Relaxed structures from a DFT study of interstitial H in amorphous In-Ga oxide (In:Ga = 1:2)

They can include metastable forms and reference structures, such as a clean host or a free molecule. Learned potentials proposed many of the starting structures, and made any amorphous part.

A periodic cell (Ga48HIn24O108, charge +1), relaxed in r2SCAN:
181
Lattice="13.0655 0 0 0 13.0655 0 0 0 13.0655" pbc="T T T"
O 11.78 0.236 0.02
O 4.269 7.604 0.088
O 7.397 8.992 0.27
Ga 7.419 2.356 0.54
O 7.332 4.199 0.508
O 12.237 8.075 0.501
O 3.881 2.617 0.732
O 1.344 1.08 0.921
O 9.238 2.15 0.882
O 11.699 5.261 1.052
O 2.919 5.615 1.149
H 2.745 10.981 1.151
Ga 0.575 5.149 1.275
O 6.588 6.622 1.337
O 11.031 10.892 1.309
O 1.861 8.434 1.383
O 7.828 12.233 1.398
In 3.287 0.425 1.455
Ga 11.835 12.521 1.714
O 11.734 2.368 1.776
Ga 3.196 3.904 1.833
Ga 3.331 7.341 1.812
O 2.359 11.546 1.884
Ga 7.56 5.247 2.04
O 5.568 9.437 2.022
O 1.373 3.742 2.1
Ga 7.207 8.459 2.082
Ga 9.288 11.285 2.074
O 6.636 1.822 2.197
Ga 12.986 8.084 2.223
Ga 10.144 1.786 2.437
O 5.011 12.447 2.407
O 0.606 6.426 2.645
Ga 6.723 0.004 2.691
In 0.595 1.942 2.709
Ga 10.944 5.717 2.738
O 8.733 9.685 2.66
O 10.211 12.898 2.728
O 9.253 5.065 2.763
O 11.165 7.555 2.958
O 13.038 12.81 3.016
Ga 4.842 10.699 3.099
O 2.62 1.147 3.336
O 4.25 6.992 3.278
O 0.204 9.59 3.256
O 4.151 3.673 3.438
O 7.993 7.432 3.417
Ga 1.711 10.692 3.388
Ga 5.877 2.943 3.512
O 6.871 4.453 3.597
Ga 9.642 8.362 3.803
O 11.844 4.703 3.99
O 3.33 10.11 4.022
O 7.798 12.632 4.111
O 9.971 2.118 4.222
O 12.711 1.982 4.631
In 0.571 5.728 4.621
In 8.323 5.616 4.731
O 5.675 10.974 4.716
O 5.585 1.649 4.832
Ga 0.061 0.127 4.88
O 1.65 4.011 4.899
O 10.363 9.74 4.894
In 9.683 0.212 4.99
Ga 3.959 7.01 5.03
In 12.307 10.224 5.036
O 1.019 11.411 5.021
In 3.493 0.864 5.135
Ga 11.194 3.352 5.076
Ga 3.438 4.046 5.155
O 2.124 7.088 5.288
O 9.725 7.074 5.299
Ga 7.239 11.458 5.523
O 9.597 4.28 5.825
O 11.656 12.418 5.801
O 4.434 5.371 5.947
O 4.903 8.238 6.014
O 7.579 9.593 6.007
In 4.234 10.213 6.025
O 1.439 0.659 6.053
O 7.044 6.347 6.224
O 12.61 6.43 6.286
O 9.013 11.834 6.301
Ga 6.524 1.619 6.439
O 3.328 2.615 6.372
O 8.426 1.525 6.537
In 0.974 2.715 6.529
O 3.791 12.357 6.513
Ga 6.654 8.104 6.572
Ga 10.783 6.717 6.703
O 12.039 3.414 6.774
O 6.853 3.559 6.823
O 12.942 9.312 6.77
In 9.44 9.806 6.834
O 6.608 12.649 6.88
In 1.432 7.911 7.034
Ga 8.704 3.328 7.074
Ga 5.934 5.153 7.14
In 1.805 11.856 7.125
O 2.523 9.815 7.246
O 1.449 4.677 7.597
O 10.414 8.204 7.781
Ga 11.646 12.316 7.772
O 5.412 1.443 7.909
Ga 12.824 5.341 7.976
Ga 5.054 12.557 7.999
O 10.964 5.582 8.145
O 5.04 10.581 8.072
In 8.506 12.994 8.067
O 10.571 0.628 8.244
Ga 3.898 2.405 8.198
O 10.846 10.686 8.208
Ga 11.952 9.1 8.292
O 3.056 7.28 8.374
O 6.887 8.278 8.388
O 0.257 12.017 8.408
O 0.401 1.935 8.527
O 4.173 4.197 8.616
In 11.515 2.538 8.688
O 9.52 3.249 8.738
Ga 2.745 5.454 8.668
O 0.228 7.136 8.667
O 2.991 0.908 8.755
O 6.388 5.646 8.87
O 8.255 11.113 8.949
In 3.498 9.257 9.131
In 6.571 10.062 9.547
O 7.717 1.099 9.62
Ga 7.508 7.066 9.642
O 12.416 4.311 9.714
Ga 1.554 1.305 9.773
O 12.687 9.336 9.944
O 5.366 12.562 9.872
Ga 10.79 5.535 10.012
O 2.461 10.882 10.027
O 9.043 6.164 10.076
Ga 8.769 2.467 10.241
In 5.643 4.372 10.314
O 1.965 5.355 10.315
In 9.746 10.555 10.306
Ga 0.273 7.642 10.444
O 8.171 8.873 10.543
In 0.378 11.261 10.464
Ga 6.147 1.026 10.583
O 11.376 11.884 10.608
O 4.929 2.397 10.696
O 4.929 9.41 10.665
O 0.923 0.147 11.043
O 2.127 2.668 10.993
O 7.536 3.575 10.979
Ga 0.723 4.054 11.07
O 11.833 6.766 11.062
O 10.224 1.79 11.171
In 3.966 11.688 11.28
O 6.819 6.575 11.438
O 1.787 7.991 11.456
Ga 10.531 0.033 11.675
O 10.403 4.611 11.725
O 9.006 12.065 11.817
Ga 3.612 2.17 12.017
O 12.789 2.712 11.99
O 4.583 5.109 11.951
In 8.424 5.251 11.95
O 10.299 9.421 11.98
In 2.733 6.155 12.096
Ga 8.727 8.418 12.25
O 5.995 11.334 12.168
O 3.705 0.355 12.411
O 6.887 1.047 12.375
Ga 0.359 1.073 12.516
O 0.826 5.264 12.542
O 0.333 10.407 12.512
Ga 7.412 12.314 12.67
Ga 11.268 6.578 12.817
Ga 1.828 9.311 12.798
In 10.995 3.052 12.942
Ga 5.647 6.348 12.853
In 5.34 9.482 12.897
O 3.341 10.368 12.88
O 9.437 6.877 13.001
Ga 11.728 9.788 13.024

A periodic cell (Ga48HIn24O108, charge +1), relaxed in HSE06:
181
Lattice="13.0655 0 0 0 13.0655 0 0 0 13.0655" pbc="T T T"
O 11.781 0.23 0.013
O 4.286 7.622 0.095
O 7.388 8.975 0.264
O 7.359 4.184 0.496
O 12.232 8.088 0.51
Ga 7.426 2.345 0.556
O 3.863 2.608 0.731
O 1.341 1.073 0.912
O 9.238 2.146 0.901
O 11.694 5.281 1.047
O 2.966 5.608 1.142
H 2.739 10.977 1.15
Ga 0.55 5.132 1.283
O 6.598 6.611 1.338
O 11.035 10.899 1.291
O 1.861 8.417 1.375
O 7.829 12.235 1.409
In 3.277 0.414 1.462
Ga 11.834 12.521 1.706
O 11.734 2.367 1.755
Ga 3.197 3.901 1.832
Ga 3.339 7.333 1.803
O 2.357 11.537 1.882
Ga 7.56 5.227 2.027
O 5.594 9.457 2.033
O 1.377 3.742 2.105
Ga 7.217 8.459 2.081
Ga 9.296 11.283 2.055
O 6.631 1.819 2.206
Ga 13.008 8.079 2.216
Ga 10.162 1.771 2.435
O 5.013 12.447 2.433
O 0.608 6.416 2.647
O 8.756 9.684 2.642
Ga 6.724 0.003 2.699
In 0.597 1.939 2.687
Ga 10.946 5.725 2.736
O 10.212 12.889 2.722
O 9.248 5.101 2.763
O 11.177 7.557 2.954
O 13.03 12.816 3.007
Ga 4.862 10.7 3.122
O 2.624 1.136 3.336
O 4.228 7.029 3.293
O 0.229 9.575 3.266
O 4.152 3.678 3.441
O 7.997 7.459 3.434
Ga 1.722 10.691 3.391
Ga 5.875 2.944 3.52
O 6.886 4.442 3.589
Ga 9.657 8.362 3.79
O 11.843 4.714 3.988
O 3.34 10.141 4.038
O 7.789 12.637 4.128
O 9.995 2.095 4.219
O 12.731 1.99 4.6
In 0.57 5.74 4.627
In 8.329 5.634 4.72
O 5.685 10.958 4.742
O 5.576 1.663 4.845
Ga 0.049 0.14 4.865
O 1.652 4.041 4.92
O 10.389 9.74 4.877
In 9.669 0.209 4.992
Ga 3.956 7.019 5.043
In 12.329 10.208 5.029
O 1.007 11.416 5.011
In 3.484 0.871 5.136
Ga 11.189 3.356 5.058
Ga 3.439 4.055 5.156
O 2.126 7.088 5.319
O 9.744 7.069 5.294
Ga 7.237 11.466 5.548
O 9.581 4.269 5.803
O 11.65 12.432 5.791
O 4.444 5.373 5.946
O 1.429 0.662 6.041
O 4.906 8.249 6.02
O 7.589 9.602 6.046
In 4.235 10.22 6.04
O 7.051 6.354 6.217
O 12.617 6.422 6.292
O 9.012 11.838 6.309
Ga 6.519 1.622 6.448
O 3.315 2.617 6.358
O 8.418 1.521 6.538
In 0.965 2.721 6.513
O 3.78 12.368 6.516
Ga 6.657 8.107 6.573
O 12.028 3.384 6.744
Ga 10.799 6.716 6.701
O 6.856 3.56 6.835
O 12.949 9.302 6.763
In 9.471 9.807 6.794
O 6.607 12.656 6.898
Ga 8.704 3.322 7.063
Ga 5.951 5.16 7.133
In 1.446 7.922 7.053
In 1.792 11.862 7.096
O 2.526 9.832 7.255
O 1.446 4.67 7.615
O 10.432 8.216 7.753
Ga 11.642 12.318 7.757
O 5.394 1.448 7.901
Ga 12.84 5.36 7.997
Ga 5.048 12.567 8.009
O 10.981 5.585 8.148
O 5.037 10.592 8.075
In 8.507 12.999 8.075
O 10.572 0.623 8.249
Ga 3.88 2.41 8.179
O 10.834 10.692 8.192
Ga 11.949 9.127 8.282
O 3.05 7.295 8.402
O 6.873 8.257 8.393
O 0.253 11.995 8.387
O 0.39 1.935 8.508
In 11.516 2.546 8.648
O 4.152 4.189 8.628
O 9.526 3.232 8.723
Ga 2.736 5.46 8.684
O 0.256 7.128 8.675
O 2.975 0.93 8.754
O 6.371 5.638 8.874
O 8.236 11.153 8.998
In 3.502 9.277 9.139
In 6.579 10.041 9.521
O 7.705 1.111 9.613
Ga 7.505 7.047 9.638
O 12.416 4.301 9.713
Ga 1.536 1.312 9.764
O 12.697 9.33 9.926
O 5.337 12.585 9.883
Ga 10.793 5.52 10.018
O 9.049 6.159 10.06
O 2.458 10.864 10.064
Ga 8.765 2.472 10.233
In 5.623 4.352 10.302
O 1.973 5.333 10.332
In 9.72 10.558 10.326
Ga 0.269 7.641 10.446
O 8.179 8.885 10.527
In 0.375 11.258 10.456
Ga 6.145 1.032 10.588
O 11.363 11.857 10.617
O 4.927 2.396 10.731
O 4.94 9.446 10.659
O 7.526 3.592 10.941
O 0.889 0.15 11.02
O 2.105 2.644 11.012
Ga 0.716 4.047 11.079
O 11.845 6.742 11.074
O 10.185 1.765 11.191
In 3.972 11.679 11.294
O 6.865 6.619 11.454
O 1.774 7.962 11.475
Ga 10.527 0.017 11.678
O 10.376 4.566 11.699
O 9.005 12.052 11.849
O 4.609 5.164 11.918
In 8.424 5.242 11.93
Ga 3.595 2.143 12.025
O 12.773 2.706 11.99
O 10.289 9.407 11.979
In 2.736 6.138 12.104
Ga 8.707 8.4 12.231
O 5.974 11.355 12.214
O 3.685 0.336 12.427
O 6.9 1.05 12.376
Ga 0.357 1.072 12.506
O 0.329 10.386 12.489
O 0.851 5.234 12.563
Ga 7.408 12.319 12.682
Ga 5.665 6.384 12.841
Ga 11.268 6.607 12.827
Ga 1.829 9.3 12.792
In 10.973 3.02 12.919
In 5.34 9.5 12.917
O 3.337 10.357 12.886
O 9.439 6.866 12.971
Ga 11.721 9.79 13.01

A periodic cell (Ga48In24O108), relaxed in r2SCAN:
180
Lattice="13.0655 0 0 0 13.0655 0 0 0 13.0655" pbc="T T T"
O 11.79 0.245 0.013
O 4.261 7.633 0.104
O 7.379 9.013 0.295
Ga 7.451 2.371 0.536
O 7.367 4.214 0.497
O 12.246 8.091 0.513
O 3.93 2.686 0.715
O 1.347 0.933 0.947
O 9.277 2.173 0.872
O 11.716 5.271 1.063
O 2.858 5.646 1.152
Ga 0.622 5.18 1.274
O 6.58 6.641 1.337
O 11.071 10.901 1.335
O 7.901 12.257 1.337
O 1.87 8.459 1.409
In 3.264 0.212 1.477
Ga 11.868 12.541 1.718
O 11.773 2.354 1.785
Ga 3.209 3.922 1.82
Ga 3.343 7.366 1.829
O 1.379 3.716 2.041
Ga 7.554 5.266 2.031
O 5.501 9.464 2.033
Ga 7.152 8.51 2.117
Ga 9.318 11.293 2.063
O 6.712 1.848 2.202
Ga 12.98 8.095 2.24
O 2.822 11.371 2.335
O 5.114 12.47 2.267
Ga 10.172 1.784 2.432
Ga 6.766 0.002 2.63
In 0.649 1.924 2.719
Ga 10.955 5.735 2.743
O 0.59 6.434 2.664
O 8.734 9.708 2.659
O 10.235 12.907 2.728
O 9.252 5.109 2.755
O 11.15 7.575 2.96
Ga 4.567 10.74 3.014
O 13.058 12.812 3.033
O 2.668 1.19 3.309
O 4.232 6.888 3.282
O 0.203 9.563 3.318
O 4.163 3.699 3.425
O 7.958 7.473 3.439
Ga 5.878 2.946 3.485
O 6.878 4.46 3.584
Ga 1.796 10.514 3.557
Ga 9.623 8.381 3.81
O 11.842 4.716 4.001
O 7.816 12.622 4.066
O 9.983 2.118 4.217
O 3.323 9.713 4.213
O 12.731 1.983 4.635
In 0.569 5.741 4.643
O 5.54 11.093 4.634
In 8.323 5.621 4.721
O 5.583 1.675 4.823
Ga 0.078 0.115 4.886
O 1.658 4.025 4.885
O 10.336 9.74 4.928
In 9.681 0.208 4.979
Ga 3.944 7.082 5.025
In 3.496 0.862 5.123
Ga 11.202 3.35 5.073
Ga 3.452 4.078 5.139
In 12.278 10.235 5.067
O 1.02 11.382 5.087
O 2.116 7.075 5.325
O 9.726 7.072 5.293
Ga 7.16 11.479 5.444
O 9.6 4.283 5.816
O 11.653 12.424 5.801
O 4.434 5.402 5.946
O 7.527 9.63 5.939
In 4.276 10.202 6.048
O 1.449 0.661 6.055
O 4.92 8.211 6.093
O 7.072 6.348 6.232
O 12.604 6.449 6.303
O 8.976 11.848 6.282
Ga 6.519 1.647 6.425
O 3.332 2.633 6.354
O 8.418 1.544 6.525
In 0.979 2.722 6.516
O 3.782 12.369 6.532
Ga 6.686 8.106 6.566
Ga 10.776 6.735 6.708
O 12.042 3.417 6.769
O 6.85 3.584 6.836
O 12.94 9.319 6.791
O 6.591 12.668 6.841
In 9.367 9.836 6.865
Ga 8.701 3.343 7.068
Ga 5.921 5.182 7.138
In 1.446 7.941 7.055
In 1.814 11.844 7.15
O 2.544 9.815 7.29
O 1.45 4.687 7.606
O 10.39 8.226 7.775
Ga 11.642 12.331 7.778
O 5.421 1.467 7.902
Ga 12.838 5.376 7.993
Ga 5.059 12.574 7.985
In 8.49 13.002 8.041
O 5.072 10.6 8.092
O 10.563 0.645 8.231
Ga 3.904 2.43 8.174
O 10.978 5.603 8.155
O 10.835 10.702 8.201
Ga 11.933 9.111 8.298
O 3.057 7.287 8.392
O 7.041 8.333 8.357
O 0.252 12.038 8.41
O 0.403 1.955 8.531
O 4.187 4.217 8.606
In 11.518 2.556 8.684
O 9.526 3.268 8.725
Ga 2.754 5.467 8.67
O 0.233 7.167 8.694
O 2.995 0.952 8.758
O 6.369 5.708 8.869
O 8.265 11.116 8.931
In 3.516 9.262 9.153
O 7.727 1.117 9.607
Ga 7.54 7.094 9.639
In 6.59 10.075 9.592
O 12.426 4.329 9.732
Ga 1.565 1.345 9.78
O 5.351 12.622 9.855
Ga 10.812 5.56 10.024
O 12.662 9.369 9.957
O 2.478 10.935 9.975
O 9.057 6.162 10.068
Ga 8.782 2.484 10.229
In 5.647 4.412 10.315
O 1.986 5.371 10.323
In 9.766 10.579 10.307
Ga 0.28 7.693 10.473
In 0.399 11.281 10.463
Ga 6.155 1.071 10.571
O 8.209 8.897 10.569
O 4.973 9.296 10.642
O 11.402 11.915 10.587
O 4.943 2.437 10.713
O 0.938 0.171 11.038
O 2.14 2.689 11.013
O 7.551 3.602 10.959
O 10.26 1.832 11.147
Ga 0.743 4.079 11.085
O 11.831 6.811 11.068
In 3.962 11.755 11.246
O 6.848 6.602 11.436
O 1.781 8.064 11.494
Ga 10.561 0.071 11.651
O 10.43 4.647 11.746
O 9.03 12.115 11.758
O 4.584 5.181 11.935
Ga 3.632 2.193 12.049
O 12.831 2.73 12.036
In 8.441 5.273 11.951
O 10.3 9.479 12.021
O 6.086 11.304 12.018
In 2.727 6.221 12.099
Ga 8.734 8.459 12.29
O 3.718 0.377 12.427
O 6.912 1.066 12.361
Ga 0.383 1.073 12.528
O 0.805 5.319 12.53
O 0.358 10.457 12.537
Ga 7.438 12.327 12.623
Ga 5.655 6.409 12.838
Ga 11.281 6.587 12.826
O 3.399 10.43 12.781
Ga 1.891 9.414 12.872
In 5.329 9.536 12.906
In 11.032 3.089 12.966
O 9.45 6.904 13.003
Ga 11.759 9.808 13.037

A periodic cell (Ga48HIn24O108, charge -1), relaxed in r2SCAN:
181
Lattice="13.0655 0 0 0 13.0655 0 0 0 13.0655" pbc="T T T"
O 11.88 0.28 0.014
O 4.297 7.661 0.131
O 7.377 8.944 0.259
O 7.47 4.118 0.493
O 12.241 8.107 0.521
Ga 1.861 10.038 0.463
Ga 7.54 2.278 0.584
O 3.849 2.635 0.67
O 1.193 0.677 0.929
O 9.341 2.008 0.909
O 11.723 5.288 1.016
O 2.854 5.644 1.086
Ga 0.638 5.226 1.166
O 6.637 6.583 1.331
In 3.32 0.512 1.416
O 1.855 8.466 1.428
O 11.358 11.009 1.355
O 7.922 12.169 1.38
Ga 12.856 12.308 1.448
O 11.767 2.494 1.814
O 1.345 3.69 1.823
Ga 3.179 3.916 1.79
Ga 3.304 7.348 1.806
O 1.381 11.246 1.862
Ga 7.568 5.18 2.009
Ga 9.558 11.318 2.036
Ga 7.282 8.525 2.09
O 5.657 9.502 2.081
O 6.622 1.76 2.162
O 5.004 12.372 2.234
Ga 12.906 8.049 2.279
Ga 10.358 1.531 2.432
O 8.951 9.667 2.491
O 0.608 6.406 2.612
Ga 6.735 12.98 2.607
Ga 10.965 5.678 2.714
In 0.565 2.044 2.765
O 9.241 5.153 2.766
O 10.082 12.823 2.949
O 11.136 7.514 2.96
O 12.788 0.055 3.1
O 2.62 1.486 3.141
Ga 4.777 10.703 3.147
O 4.213 3.758 3.337
O 4.216 6.914 3.255
Ga 5.886 2.906 3.475
O 7.962 7.546 3.491
Ga 1.634 10.491 3.537
O 6.916 4.396 3.574
O 0.171 9.315 3.552
Ga 9.651 8.371 3.814
O 3.292 9.893 3.933
O 11.851 4.718 4.001
H 3.305 12.266 4.063
O 10.059 2.092 4.194
O 7.605 12.674 4.172
In 0.575 5.761 4.607
In 8.309 5.629 4.724
O 5.525 1.687 4.816
O 12.739 2.087 4.756
O 1.67 4.038 4.774
O 5.555 10.957 4.782
Ga 13.042 0.161 4.92
In 9.565 0.22 4.971
In 3.415 0.708 4.98
Ga 3.459 4.001 5.05
Ga 3.937 7.003 5.01
O 10.264 9.729 4.967
O 0.909 11.378 5.042
Ga 11.188 3.359 5.08
In 12.188 10.246 5.126
O 2.11 7.107 5.287
O 9.715 7.064 5.315
Ga 7.144 11.461 5.544
O 9.574 4.261 5.805
O 4.41 5.342 5.889
O 11.608 12.435 5.862
O 1.411 0.628 6.03
O 4.882 8.221 6.005
O 7.514 9.601 5.995
O 3.299 2.551 6.244
O 7 6.327 6.208
In 4.216 10.191 6.182
O 12.601 6.458 6.267
O 8.945 11.838 6.306
Ga 6.48 1.605 6.401
O 8.388 1.526 6.521
In 0.983 2.72 6.468
Ga 6.63 8.086 6.561
Ga 10.783 6.759 6.717
O 3.732 12.331 6.677
O 12.061 3.537 6.808
O 6.83 3.565 6.802
O 12.915 9.327 6.821
In 9.325 9.827 6.923
O 6.564 12.665 6.896
In 1.411 7.911 7.04
Ga 8.668 3.326 7.056
Ga 5.872 5.131 7.139
In 1.758 11.812 7.119
O 2.495 9.774 7.367
O 1.462 4.649 7.541
O 10.384 8.232 7.805
Ga 11.619 12.349 7.806
O 5.434 1.475 7.917
Ga 12.807 5.292 7.903
Ga 5.027 12.558 8.044
Ga 3.906 2.43 8.053
O 10.959 5.614 8.146
O 5.089 10.597 8.138
In 8.465 13 8.063
O 10.8 10.719 8.229
O 10.535 0.655 8.272
O 3.093 7.228 8.31
Ga 11.905 9.153 8.32
O 6.985 8.298 8.363
O 0.233 12.022 8.417
O 0.375 1.935 8.472
O 4.243 4.216 8.489
Ga 2.76 5.431 8.604
In 11.506 2.565 8.67
O 9.513 3.261 8.709
O 0.249 7.075 8.652
O 3.006 1.021 8.764
O 6.396 5.684 8.852
O 8.225 11.11 8.957
In 3.247 9.084 9.441
O 7.747 1.11 9.641
Ga 7.548 7.073 9.621
In 6.528 10.034 9.588
Ga 1.543 1.354 9.726
O 12.438 4.33 9.71
O 12.693 9.354 9.945
O 5.341 12.653 9.903
Ga 10.829 5.573 10.008
O 9.073 6.178 10.067
O 2.471 10.964 10.063
Ga 8.815 2.477 10.238
In 5.66 4.427 10.305
O 2.123 5.225 10.294
In 9.729 10.616 10.336
Ga 0.318 7.664 10.403
In 0.402 11.285 10.47
Ga 6.177 1.082 10.596
O 8.201 8.898 10.553
O 11.403 11.894 10.603
O 4.977 2.47 10.716
O 4.883 9.391 10.734
O 7.567 3.606 10.926
O 0.868 0.22 10.981
O 11.835 6.845 11.036
O 2.07 2.639 11.052
Ga 0.753 4.135 11.064
O 1.991 8.044 11.051
O 10.298 1.83 11.157
In 4.016 11.71 11.282
O 6.854 6.589 11.423
Ga 10.632 0.069 11.713
O 10.434 4.63 11.714
O 9.077 12.133 11.807
O 4.604 5.203 11.937
In 8.452 5.259 11.935
Ga 3.631 2.207 11.956
In 2.767 6.316 12.004
O 6.132 11.292 12.046
O 12.851 2.877 12.126
O 10.286 9.507 12.05
Ga 8.747 8.439 12.259
O 3.699 0.399 12.387
O 6.924 1.037 12.383
O 0.802 5.495 12.428
Ga 0.381 1.19 12.45
O 0.351 10.524 12.528
Ga 7.482 12.308 12.664
Ga 5.678 6.428 12.848
Ga 11.3 6.615 12.797
In 10.993 3.099 13.002
O 9.466 6.895 12.975
In 5.351 9.556 12.969
Ga 11.761 9.82 13.046
O 3.499 10.626 13.05

A periodic cell (Ga48HIn24O108, charge -1), relaxed in HSE06:
181
Lattice="13.0655 0 0 0 13.0655 0 0 0 13.0655" pbc="T T T"
O 11.887 0.266 -0.001
O 4.31 7.675 0.131
O 7.373 8.937 0.258
O 7.498 4.112 0.487
O 12.235 8.127 0.53
Ga 1.85 10.032 0.454
Ga 7.547 2.275 0.597
O 3.823 2.636 0.665
O 1.192 0.679 0.919
O 9.342 2.007 0.93
O 11.714 5.311 1.01
O 2.889 5.642 1.077
Ga 0.609 5.211 1.175
O 6.639 6.577 1.325
O 11.343 11.024 1.338
In 3.319 0.528 1.421
O 1.854 8.465 1.427
O 7.917 12.181 1.393
Ga 12.848 12.312 1.44
O 11.768 2.487 1.794
Ga 3.179 3.923 1.791
Ga 3.309 7.348 1.794
O 1.355 11.237 1.847
O 1.348 3.707 1.857
Ga 7.572 5.18 1.998
Ga 9.553 11.329 2.037
Ga 7.293 8.544 2.092
O 5.677 9.527 2.088
O 6.618 1.767 2.168
Ga 12.92 8.048 2.275
O 4.998 12.383 2.255
Ga 10.369 1.531 2.439
O 8.956 9.678 2.491
O 0.608 6.402 2.612
Ga 6.729 12.989 2.617
In 0.565 2.035 2.741
Ga 10.964 5.686 2.711
O 9.238 5.18 2.767
O 11.143 7.517 2.952
O 10.074 12.828 2.958
O 12.783 0.06 3.089
O 2.607 1.471 3.139
Ga 4.789 10.71 3.165
O 4.21 3.755 3.34
O 4.19 6.941 3.266
Ga 5.889 2.918 3.482
O 7.972 7.564 3.489
O 0.178 9.312 3.55
Ga 1.631 10.492 3.521
O 6.926 4.401 3.563
Ga 9.664 8.371 3.802
O 3.29 9.928 3.923
O 11.851 4.729 3.995
H 3.346 12.282 4.1
O 10.079 2.081 4.202
O 7.595 12.674 4.181
In 0.577 5.771 4.609
O 12.758 2.096 4.732
In 8.316 5.643 4.716
O 5.53 1.711 4.827
O 1.675 4.068 4.805
O 5.559 10.94 4.805
Ga 13.037 0.171 4.909
O 10.295 9.729 4.947
In 9.548 0.223 4.968
In 3.407 0.721 4.99
Ga 3.936 7.012 5.02
O 0.908 11.381 5.026
Ga 11.192 3.367 5.067
Ga 3.462 4.01 5.054
In 12.213 10.235 5.124
O 2.112 7.104 5.319
O 9.729 7.062 5.308
Ga 7.139 11.47 5.563
O 9.565 4.259 5.791
O 4.423 5.345 5.889
O 11.615 12.437 5.854
O 1.402 0.628 6.023
O 4.886 8.231 6.01
O 7.527 9.609 6.026
O 3.291 2.553 6.235
O 7.008 6.336 6.2
In 4.227 10.2 6.213
O 12.603 6.441 6.267
O 8.947 11.845 6.307
Ga 6.483 1.612 6.407
O 8.39 1.528 6.523
In 0.977 2.723 6.455
Ga 6.634 8.091 6.562
Ga 10.794 6.755 6.713
O 3.72 12.334 6.703
O 12.055 3.523 6.788
O 6.838 3.568 6.814
O 12.928 9.316 6.815
In 9.363 9.833 6.875
O 6.573 12.687 6.901
Ga 8.674 3.326 7.049
Ga 5.89 5.138 7.131
In 1.433 7.921 7.061
In 1.749 11.805 7.094
O 2.509 9.779 7.386
O 1.457 4.629 7.563
O 10.403 8.244 7.772
Ga 11.62 12.348 7.792
O 5.421 1.481 7.909
Ga 12.816 5.299 7.909
Ga 3.897 2.436 8.042
O 5.136 10.626 8.116
Ga 5.034 12.571 8.05
In 8.472 13.005 8.068
O 10.972 5.619 8.15
O 10.793 10.722 8.21
O 10.542 0.648 8.273
O 3.086 7.226 8.346
Ga 11.905 9.175 8.307
O 6.969 8.272 8.369
O 0.232 11.993 8.399
O 0.361 1.927 8.453
O 4.228 4.212 8.499
In 11.506 2.567 8.632
Ga 2.747 5.425 8.621
O 0.276 7.057 8.65
O 9.52 3.246 8.701
O 2.996 1.052 8.774
O 6.388 5.669 8.855
O 8.214 11.147 8.994
In 3.226 9.059 9.499
O 7.74 1.12 9.634
Ga 7.545 7.051 9.617
In 6.535 10.012 9.552
Ga 1.524 1.358 9.715
O 12.433 4.312 9.707
O 12.707 9.339 9.923
O 5.318 12.672 9.915
Ga 10.829 5.549 10.015
O 9.08 6.176 10.057
O 2.464 10.933 10.107
Ga 8.813 2.481 10.236
In 5.645 4.406 10.29
O 2.122 5.193 10.31
Ga 0.312 7.649 10.395
In 9.703 10.614 10.35
O 8.202 8.914 10.541
In 0.396 11.276 10.462
Ga 6.179 1.083 10.603
O 11.388 11.863 10.608
O 4.978 2.466 10.746
O 4.894 9.421 10.719
O 7.556 3.618 10.899
O 0.841 0.214 10.956
O 11.851 6.809 11.049
O 2.045 2.611 11.073
Ga 0.739 4.121 11.072
O 1.983 8.001 11.06
O 10.26 1.797 11.181
In 4.021 11.702 11.292
O 6.894 6.628 11.435
Ga 10.627 0.045 11.714
O 10.399 4.573 11.687
O 9.077 12.111 11.84
O 4.63 5.247 11.901
In 8.45 5.251 11.918
Ga 3.616 2.182 11.956
In 2.767 6.283 12.01
O 10.282 9.484 12.041
O 12.832 2.86 12.122
O 6.104 11.317 12.097
Ga 8.727 8.425 12.241
O 3.685 0.385 12.405
O 6.941 1.043 12.384
Ga 0.384 1.18 12.435
O 0.822 5.46 12.447
O 0.341 10.505 12.512
Ga 7.478 12.313 12.678
Ga 5.692 6.458 12.835
Ga 11.3 6.652 12.81
O 9.468 6.886 12.945
In 10.973 3.062 12.978
In 5.352 9.571 12.986
Ga 11.746 9.832 13.039
O 3.489 10.603 13.039
